Relaxed structures: P63/mmc ScTe(10-10) on R-3m Bi2Se3(0001)

1 cell of ScTe(10-10) on 4 of Bi2Se3(0001), with [1-210] along [1-210]; the film is strained by +4.7% and +0.6% in the plane and −2.8% along its normal. The learned potential PET-MAD placed the film on the substrate, for up to three pairs of terminations. DFT then relaxed up to 6 Å on each side of the interface, with the rest of the substrate held and the rest of the film rigid, and the same atoms of each slab alone.

The interface (24 Bi, 16 Sc, 36 Se and 16 Te atoms), relaxed in r2SCAN+rVV10:
92
Lattice="4.1476 0 0 0 14.3676 0 0 0 56" pbc="T T F"
Se 0.008 0.007 6.715
Se 2.082 3.599 6.715
Se 0.008 7.191 6.715
Se 2.082 10.782 6.715
Bi 2.08 1.204 8.254
Bi 0.006 4.795 8.254
Bi 2.08 8.387 8.254
Bi 0.006 11.979 8.254
Se 0.005 2.398 10.19
Se 2.079 5.99 10.19
Se 0.005 9.582 10.19
Se 2.079 13.174 10.19
Bi 0 0 12.109
Bi 2.074 3.592 12.109
Bi 0 7.184 12.109
Bi 2.074 10.776 12.109
Se 2.074 1.197 13.668
Se 0 4.789 13.668
Se 2.074 8.381 13.668
Se 0 11.973 13.668
Se 0 2.395 16.415
Se 2.074 5.986 16.415
Se 0 9.578 16.415
Se 2.074 13.17 16.415
Bi 0 0 17.973
Bi 2.074 3.592 17.973
Bi 0 7.184 17.973
Bi 2.074 10.776 17.973
Se 2.074 1.197 19.909
Se 0 4.789 19.909
Se 2.074 8.381 19.909
Se 0 11.973 19.909
Bi 0 2.395 21.844
Bi 2.074 5.986 21.844
Bi 0 9.578 21.844
Bi 2.074 13.17 21.844
Se 0 0 23.403
Se 2.074 3.592 23.403
Se 0 7.184 23.403
Se 2.074 10.776 23.403
Se 2.074 1.197 26.15
Se 0 4.789 26.15
Se 2.074 8.381 26.15
Se 0 11.973 26.15
Bi 0 2.395 27.709
Bi 2.074 5.986 27.709
Bi 0 9.578 27.709
Bi 2.074 13.17 27.709
Se 2.083 3.661 29.592
Se 0.179 7.178 29.58
Se 4.041 14.315 29.748
Se 1.9 10.806 29.833
Bi 1.893 1.368 31.442
Bi 2.238 8.241 31.438
Bi 4.138 4.793 31.6
Bi 3.755 11.918 31.945
Se 4.035 2.506 33.11
Se 2.094 5.928 33.136
Se 0.36 9.209 33.122
Se 1.494 13.614 33.179
Te 3.033 11.353 34.977
Sc 0.924 9.513 35.846
Sc 0.99 13.184 35.867
Te 3.059 0.75 36.602
Te 3.017 7.583 36.591
Sc 0.979 2.129 38.035
Sc 0.952 6.213 38.032
Te 0.971 11.35 38.12
Te 3.041 4.17 38.936
Sc 3.047 9.403 39.026
Sc 3.046 13.3 39.047
Te 0.97 0.538 40.302
Te 0.97 7.803 40.299
Sc 3.042 2.339 41.382
Sc 3.044 5.999 41.383
Te 3.044 11.352 41.438
Te 0.969 4.168 42.521
Sc 0.97 9.524 42.578
Sc 0.969 13.182 42.575
Te 3.042 0.586 43.604
Te 3.042 7.751 43.604
Sc 0.97 2.183 44.843
Sc 0.969 6.154 44.849
Te 0.967 11.355 45.078
Te 3.041 4.164 45.697
Sc 3.039 9.319 45.861
Sc 3.04 13.39 45.865
Te 0.967 0.487 47.328
Te 0.969 7.856 47.328
Sc 3.039 2.505 47.949
Sc 3.039 5.838 47.939
Te 0.968 4.173 49.276

The strained slab of P63/mmc ScTe(10-10) alone (16 Sc and 16 Te atoms), relaxed in r2SCAN+rVV10:
32
Lattice="4.1476 0 0 0 14.3676 0 0 0 28" pbc="T T F"
Te 3.03 11.338 6.681
Sc 0.956 9.667 7.992
Sc 0.957 13.009 7.993
Te 3.031 0.662 8.599
Te 3.03 7.647 8.598
Sc 0.957 2.081 10.059
Sc 0.956 6.228 10.059
Te 0.957 11.337 10.245
Te 3.031 4.154 10.938
Sc 3.031 9.375 11.088
Sc 3.03 13.3 11.087
Te 0.957 0.533 12.342
Te 0.957 7.774 12.344
Sc 3.03 2.324 13.416
Sc 3.031 5.984 13.417
Te 3.031 11.337 13.472
Te 0.956 4.153 14.555
Sc 0.957 9.509 14.611
Sc 0.957 13.167 14.609
Te 3.03 0.571 15.637
Te 3.029 7.736 15.638
Sc 0.957 2.168 16.877
Sc 0.956 6.139 16.883
Te 0.954 11.34 17.112
Te 3.028 4.149 17.731
Sc 3.027 9.304 17.895
Sc 3.027 13.375 17.899
Te 0.955 0.472 19.362
Te 0.956 7.841 19.362
Sc 3.027 2.49 19.983
Sc 3.027 5.823 19.972
Te 0.955 4.158 21.309
